Relaxed structures: Pnma LaRhO3(001) on P4mm BaTiO3(110)

1 cell of LaRhO3(001) on 2 of BaTiO3(110), with [100] along [1-10]; the film is strained by +2.5% and −1.7% in the plane and −0.1% along its normal. The learned potential PET-MAD placed the film on the substrate, for up to three pairs of terminations. DFT then relaxed up to 6 Å on each side of the interface, with the rest of the substrate held and the rest of the film rigid, and the same atoms of each slab alone.

The interface (14 Ba, 16 La, 90 O, 16 Rh and 14 Ti atoms), relaxed in r2SCAN+rVV10:
150
Lattice="0 5.6231 0 -8.0758 0 0 0 0 56" pbc="T T F"
O -6.103 1.396 7.484
O -2.065 1.396 7.484
Ba -4.04 5.618 8.506
Ba -0.002 5.618 8.506
Ti -6.017 2.592 8.748
Ti -1.979 2.592 8.748
O -4.111 2.929 8.667
O -0.073 2.929 8.667
O -6.12 4.353 9.991
O -2.082 4.353 9.991
O -6.091 1.456 10.155
O -2.053 1.456 10.155
Ba -8.06 2.79 11.505
Ba -4.022 2.79 11.505
Ti -5.972 5.542 11.461
Ti -1.935 5.542 11.461
O -4.129 5.612 11.459
O -0.091 5.612 11.459
O -6.101 1.406 12.887
O -2.063 1.406 12.887
O -6.101 4.217 12.887
O -2.063 4.217 12.887
Ba -8.063 0 14.293
Ba -4.025 0 14.293
Ti -5.989 2.812 14.293
O -4.123 2.812 14.293
Ti -1.951 2.812 14.293
O -0.085 2.812 14.293
O -6.101 1.406 15.698
O -2.063 1.406 15.698
O -6.101 4.217 15.698
O -2.063 4.217 15.698
Ti -5.989 0 17.104
O -4.123 0 17.104
Ti -1.951 0 17.104
O -0.085 0 17.104
Ba -8.063 2.812 17.104
Ba -4.025 2.812 17.104
O -6.101 1.406 18.51
O -2.063 1.406 18.51
O -6.101 4.217 18.51
O -2.063 4.217 18.51
Ba -8.063 0 19.916
Ba -4.025 0 19.916
Ti -5.989 2.812 19.916
O -4.123 2.812 19.916
Ti -1.951 2.812 19.916
O -0.085 2.812 19.916
O -6.109 1.407 21.311
O -2.062 1.409 21.311
O -6.109 4.216 21.326
O -2.06 4.219 21.328
Ti -5.972 0.003 22.726
O -4.128 0.002 22.7
Ti -1.946 0.001 22.727
Ba -8.062 2.813 22.716
Ba -4.027 2.822 22.728
O -0.095 0.006 22.75
O -6.06 1.429 24.101
O -2.097 1.431 24.098
O -6.071 4.244 24.158
O -2.086 4.245 24.157
Ba -4.039 0.026 25.517
Ti -6.051 2.787 25.547
Ti -1.958 2.783 25.537
O -0.056 2.798 25.467
Ba -0.005 5.576 25.539
O -4.111 2.848 25.698
O -6.221 1.4 26.829
O -1.931 1.397 26.826
O -6.285 4.04 27.069
O -1.868 4.043 27.068
O -4.068 5.425 28.083
La -0.021 2.662 28.217
Rh -6.082 0.045 28.333
Rh -2.056 0.045 28.332
La -4.058 3.049 28.288
O -0.03 0.253 28.731
O -5.688 1.716 29.419
O -2.438 1.718 29.419
O -5.76 4.512 29.989
O -2.366 4.514 29.991
O -0.027 2.919 30.55
La -4.065 0.291 30.963
Rh -6.094 2.82 31.075
Rh -2.036 2.82 31.075
La -0.027 5.34 31.12
O -4.065 2.719 31.56
O -6.49 1.128 32.147
O -1.642 1.123 32.141
O -1.646 3.937 32.749
O -6.5 3.95 32.735
O -4.061 5.557 33.314
La -0.026 2.501 33.737
Rh -6.079 0.018 33.819
Rh -2.039 0.019 33.82
La -4.052 3.156 33.898
O -0.02 0.092 34.326
O -5.652 1.712 34.9
O -2.421 1.732 34.885
O -5.658 4.525 35.495
O -2.428 4.537 35.505
O -0.021 2.9 36.065
La -4.054 0.345 36.494
Rh -6.077 2.831 36.572
Rh -2.04 2.829 36.572
La -0.027 5.311 36.65
O -4.06 2.745 37.078
O -1.65 1.12 37.64
O -6.504 1.138 37.657
O -6.5 3.95 38.243
O -1.646 3.937 38.257
O -4.061 5.557 38.822
La -0.026 2.501 39.245
Rh -6.079 0.018 39.327
Rh -2.039 0.019 39.328
La -4.052 3.156 39.406
O -0.02 0.092 39.834
O -5.652 1.712 40.408
O -2.421 1.732 40.393
O -5.658 4.525 41.003
O -2.428 4.537 41.013
O -0.021 2.9 41.573
La -4.054 0.345 42.002
Rh -6.077 2.831 42.08
Rh -2.04 2.829 42.081
La -0.027 5.311 42.158
O -4.06 2.745 42.586
O -1.65 1.12 43.148
O -6.504 1.138 43.166
O -6.5 3.958 43.737
O -1.628 3.958 43.745
O -4.077 5.574 44.322
La -0.02 2.547 44.787
Rh -6.089 0.005 44.851
Rh -2.063 0.012 44.851
La -4.067 3.207 44.931
O -0.037 0.109 45.368
O -2.311 1.802 45.718
O -5.759 1.76 45.751
O -5.693 4.473 46.519
O -2.489 4.491 46.525
O -0.054 2.982 47.272
Rh -6.093 2.618 47.482
Rh -2.118 2.62 47.488
La -0.082 5.458 47.668
La -4.115 0.205 47.785
O -4.097 2.633 47.961
O -6.289 0.929 48.5
O -1.94 0.937 48.51

The strained slab of Pnma LaRhO3(001) alone (16 La, 48 O and 16 Rh atoms), relaxed in r2SCAN+rVV10:
80
Lattice="0 5.6231 0 -8.0758 0 0 0 0 34.56" pbc="T T F"
O -6.172 3.708 6.71
O -1.847 3.701 6.72
O -4.021 5.46 7.282
La -4.011 2.997 7.49
La -8.042 2.647 7.561
Rh -6.006 5.403 7.748
Rh -2.034 5.401 7.753
O -8.06 0.152 7.956
O -2.41 1.636 8.736
O -5.662 1.653 8.729
O -5.791 4.582 9.505
O -2.357 4.557 9.485
O -0.018 2.932 9.879
La -4.051 0.382 10.313
Rh -6.073 2.816 10.388
Rh -2.036 2.81 10.389
La -0.022 5.371 10.439
O -4.056 2.755 10.897
O -1.631 1.141 11.49
O -6.503 1.155 11.499
O -1.648 3.937 12.082
O -6.502 3.951 12.068
O -4.062 5.557 12.647
La -0.028 2.501 13.07
Rh -6.08 0.018 13.152
Rh -2.04 0.019 13.152
La -4.054 3.156 13.231
O -0.022 0.092 13.658
O -5.653 1.713 14.232
O -2.423 1.732 14.217
O -5.659 4.525 14.828
O -2.429 4.537 14.837
O -0.022 2.901 15.398
La -4.055 0.345 15.827
Rh -6.078 2.831 15.904
Rh -2.041 2.829 15.905
La -0.029 5.311 15.982
O -4.061 2.745 16.41
O -6.505 1.138 16.99
O -1.651 1.121 16.973
O -1.648 3.937 17.59
O -6.502 3.951 17.576
O -4.062 5.557 18.155
La -0.028 2.501 18.578
Rh -6.08 0.018 18.66
Rh -2.04 0.019 18.66
La -4.054 3.156 18.739
O -0.022 0.092 19.166
O -5.653 1.713 19.741
O -2.423 1.732 19.725
O -5.659 4.525 20.336
O -2.429 4.537 20.346
O -0.022 2.901 20.906
La -4.055 0.345 21.335
Rh -6.078 2.831 21.413
Rh -2.041 2.829 21.413
La -0.029 5.311 21.491
O -4.061 2.745 21.919
O -6.505 1.138 22.498
O -1.651 1.121 22.481
O -6.502 3.958 23.07
O -1.63 3.959 23.078
O -4.078 5.574 23.654
La -0.021 2.547 24.119
Rh -6.091 0.006 24.184
Rh -2.064 0.012 24.184
La -4.069 3.207 24.263
O -0.038 0.109 24.701
O -5.761 1.76 25.084
O -2.312 1.802 25.05
O -5.694 4.473 25.851
O -2.491 4.491 25.858
O -0.055 2.982 26.605
Rh -6.094 2.618 26.815
Rh -2.119 2.62 26.82
La -0.083 5.458 27.001
La -4.116 0.205 27.118
O -4.098 2.633 27.293
O -6.29 0.93 27.833
O -1.942 0.937 27.842
